Relaxed structures from a DFT study of Zr in place of Ti at the 180° domain wall on (110) in tetragonal PbTiO3

They can include metastable forms and reference structures, such as a clean host or a free molecule. Learned potentials proposed many of the starting structures, and made any amorphous part.

The defect with the wall at one place (O132Pb44Ti43Zr), relaxed in r2SCAN+rVV10:
220
Lattice="8.2658 5.5229 0 -8.2658 5.5229 0 -0.0016 2.7615 30.3827" pbc="T T T"
O -2.081 2.481 0.044
O 2.054 2.479 0.049
O -2.081 8.004 0.044
O 2.054 8.002 0.047
Pb -0.282 1.224 1.435
O -4.063 3.878 1.411
Ti -2.262 3.941 1.377
O 0.069 3.878 1.411
Ti 1.87 3.94 1.378
O 4.203 3.879 1.412
Pb -4.417 6.746 1.437
Pb -0.282 6.748 1.435
Pb 3.849 6.747 1.436
O 0.07 9.401 1.411
Ti -2.263 9.463 1.378
Ti 1.871 9.463 1.377
O -1.943 2.525 2.782
O 2.19 2.526 2.784
O -6.084 5.293 2.763
O -1.952 5.293 2.762
O 2.181 5.293 2.764
O 6.314 5.293 2.762
O -1.943 8.049 2.782
O 2.19 8.048 2.783
O 0.094 1.149 4.119
Pb -4.499 3.927 4.135
Pb -0.365 3.927 4.135
Pb 3.767 3.927 4.136
Ti -6.395 6.683 4.148
O -4.038 6.672 4.12
Ti -2.261 6.683 4.148
O 0.094 6.672 4.119
Ti 1.871 6.683 4.148
O 4.227 6.672 4.12
Ti 6.005 6.683 4.148
Pb -0.365 9.45 4.135
O -1.946 2.521 5.536
O 2.187 2.521 5.537
O -6.079 5.282 5.517
O -1.945 5.283 5.518
O 2.187 5.282 5.517
O 6.32 5.283 5.517
O -1.946 8.044 5.536
O 2.187 8.044 5.536
Pb -0.365 1.166 6.918
O -4.038 3.91 6.934
Ti -2.261 3.921 6.904
O 0.094 3.91 6.934
Ti 1.871 3.921 6.904
O 4.228 3.91 6.934
Pb -4.499 6.688 6.917
Pb -0.365 6.688 6.917
Pb 3.767 6.688 6.917
Ti -2.261 9.444 6.904
O 0.094 9.433 6.934
Ti 1.871 9.444 6.904
O -1.951 2.532 8.291
O 2.182 2.533 8.291
O -6.076 5.287 8.27
O -1.943 5.287 8.272
O 2.19 5.288 8.27
O 6.323 5.287 8.272
O -1.951 8.055 8.291
O 2.182 8.055 8.29
O 0.07 1.119 9.642
Pb -4.418 3.982 9.615
Pb -0.283 3.983 9.617
Pb 3.848 3.982 9.615
O -4.063 6.642 9.642
O 0.069 6.641 9.642
O 4.203 6.642 9.641
Pb -0.282 9.506 9.617
Ti -6.395 6.7 9.676
Ti -2.262 6.701 9.675
Ti 1.87 6.7 9.675
Ti 6.003 6.701 9.675
O -6.212 5.243 11.008
O -2.082 5.245 11.011
O 2.054 5.242 11.005
O 6.184 5.245 11.011
O -2.109 2.482 11.073
O 2.027 2.48 11.072
O -2.109 8.005 11.074
O 2.027 8.004 11.07
Ti -1.926 3.939 12.405
O -0.126 3.878 12.435
Ti 2.209 3.94 12.407
O 4.009 3.879 12.439
O -0.126 9.403 12.435
O 4.009 9.402 12.438
Ti -1.926 9.462 12.405
Ti 2.21 9.461 12.407
Pb -8.036 6.745 12.462
Pb -3.907 6.747 12.459
Pb 0.232 6.745 12.462
Pb 4.359 6.746 12.459
O 1.89 2.526 13.808
O -2.233 5.291 13.797
O 1.898 5.297 13.784
O 6.031 5.291 13.797
O -2.243 8.048 13.812
O 1.888 8.046 13.802
O 6.021 8.048 13.811
O 1.9 10.816 13.791
O 3.989 6.673 15.148
O -0.153 12.197 15.146
Pb 0.307 3.921 15.167
Ti -6.057 6.682 15.174
O -4.278 6.674 15.152
Ti -1.934 6.682 15.171
O -0.152 6.674 15.161
Ti 2.212 6.682 15.172
Ti 6.336 6.682 15.169
Pb -3.825 9.447 15.174
Pb 4.441 9.448 15.175
Pb 0.307 9.451 15.167
O 1.891 5.285 16.537
O 1.894 8.054 16.549
O 1.882 10.824 16.547
O -2.243 5.297 16.561
O -6.38 8.038 16.557
O -2.239 8.043 16.569
O 6.014 8.047 16.568
O -2.255 10.818 16.56
Ti -1.921 3.916 17.936
O -0.157 3.902 17.916
Ti 2.214 3.894 17.924
Pb 0.288 6.676 17.872
Pb 4.468 6.676 17.939
O -4.279 9.423 17.942
Ti -1.921 9.437 17.936
O -0.157 9.449 17.916
O 3.987 9.449 17.942
Ti 2.214 9.458 17.925
Pb -3.817 6.677 17.954
Pb 0.297 12.2 17.956
O 1.855 5.237 19.262
O -2.236 5.299 19.334
O -6.386 8.046 19.33
O -2.237 8.054 19.336
O 1.853 8.12 19.268
O 6.051 8.069 19.326
O -2.214 10.807 19.324
O 1.881 10.833 19.326
Pb 0.274 3.819 20.718
Ti -6.051 6.677 20.717
O -4.28 6.677 20.718
Ti -1.909 6.677 20.717
O -0.141 6.676 20.718
Zr 2.18 6.676 20.718
O 4.143 6.676 20.718
Ti 6.298 6.677 20.717
Pb -3.795 9.42 20.717
Pb 0.274 9.531 20.716
Pb 4.471 9.454 20.717
O -0.16 12.2 20.718
O -2.236 5.298 22.102
O -6.387 8.044 22.107
O -2.237 8.054 22.1
O 6.05 8.069 22.109
O -2.214 10.807 22.112
O 1.882 10.831 22.108
O 1.855 5.235 22.172
O 1.852 8.117 22.17
Ti -1.922 3.917 23.499
O -0.157 3.9 23.519
Ti 2.213 3.895 23.511
Pb -3.818 6.679 23.48
Pb 4.467 6.679 23.496
O -4.28 9.422 23.494
Ti -1.922 9.437 23.499
O -0.157 9.448 23.52
O 3.986 9.448 23.494
Ti 2.214 9.459 23.51
Pb 0.297 12.201 23.479
Pb 0.287 6.679 23.563
O -2.244 5.295 24.876
O 1.89 5.285 24.898
O -6.381 8.038 24.879
O -2.24 8.042 24.866
O 6.014 8.045 24.867
O 1.893 8.054 24.888
O -2.256 10.816 24.877
O 1.882 10.823 24.889
Pb 0.306 3.923 26.268
Ti -6.059 6.683 26.261
O -4.279 6.673 26.284
Ti -1.936 6.683 26.264
O -0.153 6.673 26.275
Ti 2.211 6.683 26.263
O 3.988 6.673 26.288
Ti 6.335 6.683 26.266
Pb -3.827 9.45 26.26
Pb 0.306 9.454 26.267
Pb 4.44 9.451 26.259
O -0.154 12.196 26.29
O -2.235 5.291 27.639
O -6.378 8.048 27.629
O -2.245 8.047 27.624
O 1.887 8.044 27.635
O 6.02 8.048 27.624
O -2.235 10.813 27.64
O 1.899 10.814 27.645
O 1.897 5.295 27.651
Ti -1.928 3.941 29.03
O -0.128 3.876 29.001
Pb 0.23 6.749 28.972
Pb -3.91 6.751 28.975
Pb 4.357 6.751 28.976
O -4.258 9.4 28.997
O -0.128 9.401 29.001
O 4.008 9.399 28.998
Ti -6.059 9.465 29.028
Ti -1.928 9.464 29.03
Ti 2.208 9.463 29.028
Pb 0.226 12.273 28.972
O -6.241 8.002 30.363
O -2.112 8.003 30.361
O 2.024 8.002 30.365
O 6.154 8.002 30.361

The defect with the wall at one place (O132Pb44Ti43Zr), relaxed in r2SCAN+rVV10:
220
Lattice="8.2658 5.5229 0 -8.2658 5.5229 0 -0.0016 2.7615 30.3827" pbc="T T T"
O -2.074 2.479 0.027
O 2.056 2.479 0.024
O -2.074 8.002 0.027
O 2.056 8.002 0.022
Pb -0.277 1.225 1.412
O -4.058 3.878 1.386
Ti -2.258 3.939 1.357
O 0.073 3.877 1.39
Ti 1.873 3.94 1.358
O 4.208 3.876 1.386
Pb -4.412 6.747 1.415
Pb -0.277 6.747 1.412
Pb 3.851 6.746 1.414
O 0.073 9.4 1.389
Ti -2.258 9.462 1.357
Ti 1.873 9.461 1.359
O -6.084 5.291 2.743
O -1.95 5.29 2.748
O 2.184 5.294 2.737
O 6.315 5.291 2.748
O -1.941 2.524 2.764
O 2.192 2.524 2.759
O -1.939 8.047 2.764
O 2.193 8.044 2.753
O 0.094 1.149 4.103
Pb -4.491 3.929 4.119
Pb -0.359 3.925 4.127
Pb 3.775 3.921 4.119
Ti -6.392 6.681 4.125
O -4.03 6.672 4.098
Ti -2.254 6.681 4.121
O 0.093 6.672 4.099
Ti 1.87 6.682 4.123
O 4.233 6.672 4.112
Ti 6.016 6.681 4.122
Pb -0.359 9.448 4.128
O -1.945 2.519 5.521
O 2.196 2.514 5.508
O -6.067 5.3 5.499
O -1.929 5.293 5.511
O 2.191 5.284 5.49
O 6.324 5.295 5.512
O -1.933 8.045 5.52
O 2.188 8.053 5.499
Pb 3.794 6.677 6.824
Pb -0.367 1.153 6.907
O -4.027 3.924 6.867
Ti -2.263 3.913 6.888
O 0.095 3.898 6.893
Ti 1.867 3.893 6.876
O 4.238 3.899 6.868
Pb -4.482 6.676 6.908
Pb -0.386 6.676 6.891
Ti -2.263 9.438 6.888
O 0.095 9.447 6.894
Ti 1.867 9.457 6.877
O 2.227 5.234 8.216
O 2.229 8.116 8.218
O -1.948 2.53 8.288
O 2.201 2.52 8.281
O -6.066 5.307 8.279
O -1.97 5.283 8.276
O 6.317 5.298 8.286
O -1.969 8.068 8.278
O 0.095 1.153 9.669
Pb 3.807 3.819 9.669
Pb -0.389 3.896 9.669
Pb -4.459 4.007 9.669
Ti -6.399 6.676 9.669
O -4.025 6.675 9.67
Ti -2.216 6.675 9.669
O -0.062 6.675 9.669
Zr 1.902 6.675 9.669
O 4.222 6.675 9.67
Ti 5.99 6.676 9.669
Pb -0.39 9.453 9.669
O -1.947 2.53 11.051
O 2.201 2.521 11.058
O 2.226 5.235 11.124
O -6.066 5.308 11.061
O -1.97 5.283 11.063
O 6.317 5.298 11.054
O -1.97 8.068 11.061
O 2.228 8.117 11.12
O 0.095 3.899 12.446
Pb -4.482 6.676 12.431
Pb -0.386 6.676 12.448
Pb 7.898 6.675 12.432
O 0.094 9.448 12.445
O -4.027 3.924 12.471
Ti -2.263 3.913 12.451
Ti 1.867 3.893 12.463
Pb 3.793 6.676 12.514
O -4.028 9.423 12.472
Ti -2.263 9.438 12.451
Ti 1.867 9.457 12.462
O -1.929 5.293 13.828
O 2.191 5.284 13.85
O -6.07 8.037 13.831
O -1.933 8.044 13.819
O 6.321 8.042 13.818
O 2.187 8.053 13.84
O -1.942 10.818 13.828
O 2.199 10.823 13.841
Pb -0.359 3.924 15.213
Pb 3.775 3.92 15.219
Ti -6.393 6.681 15.213
O -4.031 6.672 15.242
Ti -2.255 6.681 15.218
O 0.093 6.672 15.239
Ti 1.869 6.681 15.215
O 4.233 6.673 15.227
Ti 6.016 6.681 15.216
Pb -0.36 9.448 15.211
Pb 3.774 9.451 15.22
O 0.094 12.196 15.236
O -1.95 5.29 16.591
O 2.183 5.295 16.603
O -6.073 8.047 16.58
O -1.94 8.048 16.575
O 2.193 8.044 16.586
O 6.325 8.047 16.575
O -1.951 10.814 16.592
O 2.181 10.814 16.597
O 0.072 3.877 17.949
Pb -4.413 6.747 17.923
Pb -0.277 6.748 17.927
Pb 3.85 6.747 17.924
O 0.072 9.4 17.95
Pb -0.277 12.271 17.927
Ti -2.258 3.939 17.983
Ti 1.873 3.94 17.98
O -4.058 9.399 17.953
O 4.208 9.401 17.953
Ti -2.258 9.463 17.982
Ti 1.872 9.461 17.98
O -6.21 8.002 19.315
O -2.075 8.001 19.312
O 2.056 8.002 19.317
O 6.192 8.001 19.312
O -2.103 5.241 19.378
O 2.028 5.24 19.383
O -2.104 10.764 19.378
O 2.027 10.763 19.381
O -4.254 6.638 20.745
O -0.122 6.639 20.746
O 4.012 6.638 20.745
Ti -6.055 6.701 20.711
Ti -1.922 6.702 20.713
Ti 2.211 6.701 20.713
Ti 6.343 6.702 20.713
O -0.122 12.162 20.746
Pb 0.232 3.986 20.77
Pb -3.903 9.509 20.768
Pb 0.232 9.508 20.77
Pb 4.362 9.51 20.768
O -2.242 5.285 22.116
O 1.891 5.285 22.117
O -6.366 8.053 22.097
O -2.234 8.053 22.096
O 1.9 8.052 22.098
O 6.032 8.053 22.096
O -2.242 10.809 22.116
O 1.891 10.808 22.117
Ti -1.924 3.922 23.482
O -0.147 3.909 23.454
Ti 2.21 3.921 23.483
Pb -3.82 6.69 23.469
Pb 0.313 6.69 23.47
Pb 4.446 6.69 23.469
O -4.279 9.431 23.454
Ti -1.924 9.445 23.482
O -0.147 9.431 23.454
Ti 2.21 9.444 23.483
O 3.987 9.431 23.454
Pb 0.313 12.212 23.47
O -2.24 5.281 24.871
O 1.894 5.281 24.871
O -6.372 8.042 24.851
O -2.24 8.042 24.851
O 1.894 8.042 24.851
O 6.026 8.042 24.851
O -2.24 10.804 24.871
O 1.894 10.804 24.87
Ti -6.056 6.683 26.239
Ti -1.925 6.683 26.239
Ti 2.209 6.683 26.239
Ti 6.342 6.683 26.239
Pb 0.313 3.928 26.252
O -4.279 6.67 26.268
O -0.147 6.67 26.268
O 3.987 6.67 26.268
Pb -3.82 9.451 26.252
Pb 0.313 9.451 26.251
Pb 4.446 9.451 26.252
O -0.147 12.193 26.268
O -2.234 5.292 27.626
O 1.899 5.292 27.625
O -6.375 8.047 27.605
O -2.242 8.047 27.606
O 1.891 8.047 27.604
O 6.024 8.047 27.606
O -2.234 10.815 27.625
O 1.899 10.814 27.624
Pb 0.231 6.746 28.95
Ti -1.923 3.94 29.009
O -0.122 3.878 28.976
Pb -3.904 6.747 28.952
Pb 4.362 6.747 28.952
O -4.255 9.4 28.977
O -0.123 9.401 28.976
O 4.011 9.4 28.976
Ti -6.056 9.462 29.01
Ti -1.923 9.463 29.009
Ti 2.21 9.462 29.009
Pb 0.231 12.269 28.95
O -6.24 8.002 30.341
O -2.104 8.003 30.344
O 2.027 8.002 30.34
O 6.161 8.003 30.344

The defect with the wall at one place (O132Pb44Ti43Zr), relaxed in r2SCAN+rVV10:
220
Lattice="8.2658 5.5229 0 -8.2658 5.5229 0 -0.0016 2.7615 30.3827" pbc="T T T"
O -2.078 2.478 0.036
O 2.054 2.478 0.035
O -2.078 8.001 0.036
O 2.055 8 0.037
Pb -0.281 1.225 1.426
O -4.062 3.877 1.399
Ti -2.261 3.941 1.367
O 0.071 3.877 1.4
Ti 1.872 3.94 1.368
O 4.204 3.877 1.4
Pb -4.415 6.748 1.427
Pb -0.28 6.749 1.426
Pb 3.851 6.748 1.427
O 0.071 9.4 1.401
Ti -2.261 9.464 1.368
Ti 1.872 9.463 1.368
O -6.083 5.294 2.748
O 2.183 5.293 2.75
O -1.942 2.526 2.774
O 2.191 2.525 2.771
O -1.95 5.293 2.751
O 6.315 5.293 2.752
O -1.941 8.048 2.773
O 2.191 8.049 2.773
O 0.095 1.147 4.11
Pb -4.498 3.927 4.128
Pb -0.363 3.927 4.126
Pb 3.768 3.927 4.126
Ti -6.393 6.681 4.138
O -4.037 6.671 4.107
Ti -2.26 6.683 4.137
O 0.095 6.671 4.11
Ti 1.873 6.683 4.138
O 4.229 6.671 4.11
Ti 6.006 6.683 4.138
Pb -0.363 9.451 4.126
O -1.941 2.517 5.53
O 2.188 2.519 5.524
O -6.078 5.278 5.5
O -1.945 5.28 5.505
O 2.187 5.28 5.503
O 6.323 5.282 5.508
O -1.945 8.042 5.529
O 2.188 8.04 5.527
Pb -0.361 1.169 6.908
O -4.036 3.906 6.919
Ti -2.258 3.922 6.895
O 0.093 3.91 6.922
Ti 1.871 3.922 6.895
O 4.229 3.912 6.921
Pb -4.497 6.69 6.902
Pb -0.363 6.692 6.904
Pb 3.763 6.691 6.909
Ti -2.26 9.448 6.894
O 0.094 9.432 6.921
Ti 1.871 9.445 6.897
O -6.072 5.289 8.247
O -1.951 2.53 8.289
O 2.179 2.529 8.276
O -1.946 5.287 8.258
O 2.188 5.286 8.255
O 6.328 5.287 8.262
O -1.955 8.056 8.285
O 2.176 8.055 8.285
Pb -4.407 4.003 9.603
Pb -0.274 4.014 9.612
Pb 3.848 4.003 9.613
O -4.067 6.636 9.621
O 0.056 6.628 9.631
O 4.203 6.633 9.637
Pb -0.268 9.53 9.615
O 0.082 1.103 9.655
Ti -6.373 6.71 9.668
Ti -2.262 6.715 9.657
Ti 1.86 6.702 9.67
Ti 6.001 6.704 9.66
O -6.184 5.212 10.971
O -2.101 5.227 10.992
O 2.052 5.232 10.978
O 6.202 5.231 10.997
O -2.096 2.446 11.088
O 2.036 2.473 11.059
O -2.128 7.985 11.078
O 2.016 7.971 11.076
Pb 0.153 1.298 12.375
O -0.136 3.874 12.399
O 4.019 3.881 12.435
Ti -1.941 3.958 12.399
Ti 2.216 3.962 12.407
Pb -3.874 6.779 12.449
O -0.121 9.374 12.407
O 4.02 9.364 12.434
Ti -1.917 9.474 12.404
Ti 2.209 9.456 12.382
Pb 0.216 6.763 12.484
Pb 4.356 6.774 12.464
O 1.857 2.592 13.75
O 1.878 10.745 13.742
O -2.197 5.274 13.793
O 1.899 5.304 13.794
O 1.881 8.032 13.824
O 6.035 8.039 13.824
O -2.206 8.056 13.812
O -2.216 10.811 13.805
Pb -3.793 3.916 15.184
Pb 0.273 4.024 15.189
Zr -6.097 6.677 15.191
O -4.125 6.668 15.153
Ti -1.975 6.692 15.196
O -0.157 6.666 15.168
Ti 2.212 6.687 15.193
O 3.992 6.669 15.168
Ti 6.35 6.686 15.191
Pb 0.282 9.362 15.184
Pb -3.794 9.473 15.188
O -0.139 12.196 15.171
O -2.22 5.277 16.581
O 1.881 5.299 16.579
O 1.886 8.033 16.594
O 6.032 8.043 16.586
O -2.215 8.055 16.592
O -2.239 10.812 16.574
O 1.853 10.75 16.643
O -6.409 8.106 16.656
Ti -1.925 3.914 17.969
O -0.16 3.925 17.997
Ti 2.213 3.935 17.981
Pb -3.803 6.677 17.989
Pb 0.296 6.677 17.967
Pb 4.447 6.678 17.967
O -4.28 9.447 17.974
Ti -1.923 9.441 17.972
O -0.16 9.421 18
Ti 2.213 9.416 17.986
O 3.985 9.422 17.976
Pb 0.285 12.203 18.048
O -2.259 5.299 19.348
O -2.26 8.052 19.349
O -2.244 10.823 19.348
O 1.88 5.306 19.36
O 1.878 8.046 19.364
O -6.38 8.062 19.373
O 6.02 8.051 19.351
O 1.888 10.813 19.37
Pb 0.302 3.918 20.738
Ti -6.052 6.677 20.738
O -4.283 6.676 20.735
Ti -1.927 6.676 20.74
O -0.159 6.676 20.739
Ti 2.211 6.675 20.737
O 3.983 6.675 20.734
Ti 6.334 6.677 20.739
Pb -3.831 9.437 20.73
Pb 0.301 9.433 20.739
Pb 4.435 9.436 20.73
O -0.157 12.198 20.727
O -2.249 5.294 22.111
O 1.886 5.294 22.116
O -6.382 8.053 22.12
O -2.25 8.057 22.109
O 1.884 8.056 22.114
O 6.017 8.056 22.11
O -2.248 10.817 22.112
O 1.885 10.821 22.122
Ti -1.924 3.914 23.496
O -0.156 3.913 23.493
Ti 2.211 3.913 23.495
Pb -3.829 6.677 23.491
Pb 0.307 6.677 23.49
Pb 4.437 6.677 23.49
O -4.286 9.435 23.491
Ti -1.925 9.437 23.496
O -0.156 9.434 23.492
Ti 2.211 9.438 23.494
O 3.98 9.435 23.491
Pb 0.308 12.2 23.489
O -2.248 5.291 24.872
O 1.886 5.29 24.875
O -6.377 8.047 24.867
O -2.244 8.046 24.863
O 1.889 8.047 24.865
O 6.021 8.047 24.863
O -2.248 10.813 24.872
O 1.886 10.812 24.877
Pb 0.307 3.926 26.256
Ti -6.061 6.682 26.253
O -4.282 6.672 26.275
Ti -1.928 6.682 26.253
O -0.15 6.672 26.275
Ti 2.205 6.682 26.252
O 3.983 6.672 26.274
Ti 6.338 6.682 26.253
Pb -3.827 9.449 26.258
Pb 0.307 9.448 26.256
Pb 4.439 9.449 26.258
O -0.15 12.195 26.276
O -2.235 5.291 27.632
O 1.898 5.291 27.633
O -6.378 8.046 27.617
O -2.245 8.046 27.615
O 1.888 8.046 27.616
O 6.02 8.046 27.616
O -2.235 10.814 27.632
O 1.898 10.815 27.634
Ti -1.926 3.94 29.02
O -0.126 3.876 28.988
Pb -3.907 6.75 28.964
Pb 0.228 6.749 28.963
Pb 4.359 6.75 28.964
O -4.258 9.399 28.987
O -0.126 9.399 28.988
O 4.008 9.399 28.987
Ti -6.059 9.463 29.019
Ti -1.926 9.463 29.02
Ti 2.207 9.463 29.02
Pb 0.227 12.272 28.963
O -6.242 8 30.349
O -2.109 8 30.35
O 2.024 8 30.35
O 6.157 8.001 30.351

The defect with the wall at one place (O132Pb44Ti43Zr), relaxed in r2SCAN+rVV10:
220
Lattice="8.2658 5.5229 0 -8.2658 5.5229 0 -0.0016 2.7615 30.3827" pbc="T T T"
O -2.079 2.481 0.033
O 2.053 2.483 0.031
O -2.079 8.005 0.032
O 2.054 8.005 0.033
Pb -0.281 1.225 1.421
O -4.062 3.878 1.397
Ti -2.262 3.94 1.367
O 0.07 3.877 1.397
Ti 1.87 3.94 1.367
O 4.203 3.878 1.396
Pb -4.416 6.747 1.422
Pb -0.281 6.748 1.422
Pb 3.85 6.748 1.423
O 0.07 9.4 1.398
Ti -2.262 9.463 1.367
Ti 1.871 9.463 1.367
O -1.944 2.523 2.768
O 2.189 2.521 2.763
O -6.086 5.29 2.755
O -1.953 5.291 2.754
O 2.179 5.29 2.754
O 6.312 5.29 2.756
O -1.943 8.046 2.767
O 2.19 8.045 2.767
O 0.094 1.15 4.112
Pb -4.496 3.926 4.132
Pb -0.361 3.926 4.13
Pb 3.77 3.926 4.131
Ti -6.393 6.683 4.133
O -4.038 6.673 4.109
Ti -2.26 6.683 4.131
O 0.094 6.673 4.112
Ti 1.872 6.683 4.133
O 4.228 6.673 4.112
Ti 6.006 6.684 4.133
Pb -0.361 9.449 4.13
O -1.942 2.525 5.521
O 2.19 2.53 5.509
O -6.075 5.293 5.513
O -1.941 5.292 5.513
O 2.192 5.294 5.513
O 6.326 5.293 5.516
O -1.942 8.049 5.519
O 2.19 8.05 5.518
Pb -0.361 1.156 6.89
O -4.033 3.91 6.893
Ti -2.264 3.918 6.891
O 0.097 3.91 6.892
Ti 1.866 3.913 6.892
O 4.232 3.912 6.888
Pb -4.498 6.679 6.895
Pb -0.363 6.679 6.892
Pb 3.765 6.68 6.892
Ti -2.266 9.438 6.89
O 0.098 9.434 6.895
Ti 1.867 9.439 6.895
O 2.188 2.516 8.247
O -1.943 2.526 8.27
O -6.071 5.288 8.271
O -1.937 5.289 8.274
O 2.189 5.288 8.273
O 6.326 5.288 8.278
O -1.942 8.047 8.267
O 2.19 8.047 8.266
Ti 6.007 6.687 9.643
O 0.092 1.151 9.673
Pb -4.496 3.932 9.652
Pb -0.359 3.935 9.655
Pb 3.769 3.935 9.657
Ti -6.395 6.689 9.652
O -4.036 6.669 9.666
Ti -2.255 6.688 9.654
O 0.089 6.672 9.673
Ti 1.867 6.68 9.654
O 4.233 6.673 9.671
Pb -0.362 9.446 9.653
O -1.935 2.511 11.028
O 2.197 2.539 10.98
O -6.093 5.288 11.033
O -1.967 5.284 11.038
O 2.187 5.302 11.028
O 6.322 5.295 11.045
O -1.957 8.04 11.024
O 2.199 8.037 11.014
Pb -4.401 6.788 12.318
Pb 7.967 6.77 12.345
O -4.051 3.851 12.404
Ti -2.254 3.947 12.419
O 0.059 3.872 12.389
Ti 1.859 3.968 12.427
Pb -0.293 6.764 12.406
Pb 3.855 6.773 12.372
O -4.048 9.411 12.383
O 0.054 9.376 12.388
Ti 1.855 9.447 12.405
Ti -2.252 9.486 12.422
O -6.151 8.029 13.652
O -2.061 5.197 13.844
O 2.004 5.233 13.847
O -2.057 7.991 13.762
O 2.037 7.966 13.761
O 6.199 7.975 13.774
O 2.045 10.671 13.807
O -2.117 10.744 13.854
Pb -3.881 4.008 15.219
Pb 0.102 4.169 15.23
O -4.096 6.58 15.195
O -0.14 6.617 15.213
O 4.006 6.611 15.21
Zr -6.122 6.704 15.189
Ti -2.023 6.745 15.177
Ti 2.196 6.711 15.18
Ti 6.354 6.715 15.181
Pb -3.915 9.602 15.227
O -0.105 12.14 15.198
Pb 0.196 9.411 15.266
O -2.193 5.248 16.597
O 1.887 5.297 16.607
O -2.208 8.05 16.577
O 1.891 8.039 16.575
O 6.057 8.026 16.58
O 1.871 10.741 16.649
O -2.241 10.796 16.585
O -6.368 8.094 16.67
O 3.995 9.414 17.95
Ti -1.925 3.923 17.972
O -0.149 3.912 17.985
Ti 2.21 3.949 17.971
Pb -3.805 6.691 17.985
Pb 0.292 6.693 17.959
Pb 4.447 6.699 17.957
O -4.272 9.449 17.955
O -0.16 9.416 17.955
Ti 2.215 9.426 17.99
Ti -1.936 9.456 17.972
Pb 0.289 12.23 18.047
O -2.258 8.043 19.342
O -2.252 5.284 19.36
O 1.882 5.293 19.38
O 1.882 8.038 19.354
O 6.02 8.039 19.351
O -6.378 8.056 19.38
O -2.235 10.809 19.358
O 1.896 10.802 19.373
Pb 0.308 3.923 20.74
Ti -6.05 6.681 20.737
O -4.28 6.673 20.738
Ti -1.927 6.678 20.738
O -0.159 6.676 20.745
Ti 2.212 6.673 20.733
O 3.984 6.671 20.739
Ti 6.336 6.679 20.738
Pb -3.831 9.441 20.735
Pb 0.306 9.436 20.748
Pb 4.441 9.438 20.742
O -0.155 12.194 20.731
O -2.25 5.295 22.117
O 1.886 5.297 22.125
O -6.379 8.052 22.125
O -2.251 8.059 22.107
O 1.883 8.06 22.111
O 6.018 8.057 22.111
O -2.25 10.818 22.116
O 1.882 10.819 22.124
Ti -1.923 3.916 23.499
O -0.154 3.913 23.496
Ti 2.211 3.914 23.497
Pb -3.828 6.677 23.49
Pb 0.307 6.677 23.487
Pb 4.437 6.676 23.489
O -4.285 9.436 23.491
Ti -1.925 9.438 23.496
O -0.156 9.434 23.489
Ti 2.211 9.439 23.495
O 3.98 9.435 23.489
Pb 0.309 12.2 23.489
O -2.248 5.29 24.875
O 1.887 5.289 24.879
O -6.376 8.048 24.871
O -2.244 8.046 24.862
O 1.89 8.047 24.865
O 6.021 8.047 24.864
O -2.247 10.813 24.874
O 1.886 10.812 24.877
Pb 0.307 3.926 26.256
Ti -6.061 6.682 26.253
O -4.282 6.672 26.276
Ti -1.928 6.683 26.253
O -0.15 6.673 26.277
Ti 2.205 6.682 26.252
O 3.983 6.672 26.276
Ti 6.338 6.682 26.253
Pb -3.827 9.449 26.258
Pb 0.307 9.448 26.256
Pb 4.439 9.448 26.258
O -0.15 12.195 26.277
O -2.235 5.292 27.633
O 1.898 5.292 27.633
O -6.378 8.045 27.62
O -2.245 8.047 27.616
O 1.888 8.046 27.618
O 6.021 8.046 27.617
O -2.236 10.814 27.632
O 1.897 10.814 27.633
Ti -1.926 3.94 29.019
O -0.126 3.878 28.989
Pb -3.907 6.748 28.964
Pb 0.228 6.747 28.963
Pb 4.359 6.747 28.964
O -4.258 9.401 28.988
O -0.126 9.401 28.988
O 4.008 9.401 28.988
Ti -6.059 9.463 29.019
Ti -1.926 9.463 29.019
Ti 2.207 9.463 29.019
Pb 0.227 12.27 28.963
O -6.242 8.006 30.355
O -2.109 8.004 30.353
O 2.024 8.005 30.354
O 6.157 8.005 30.354
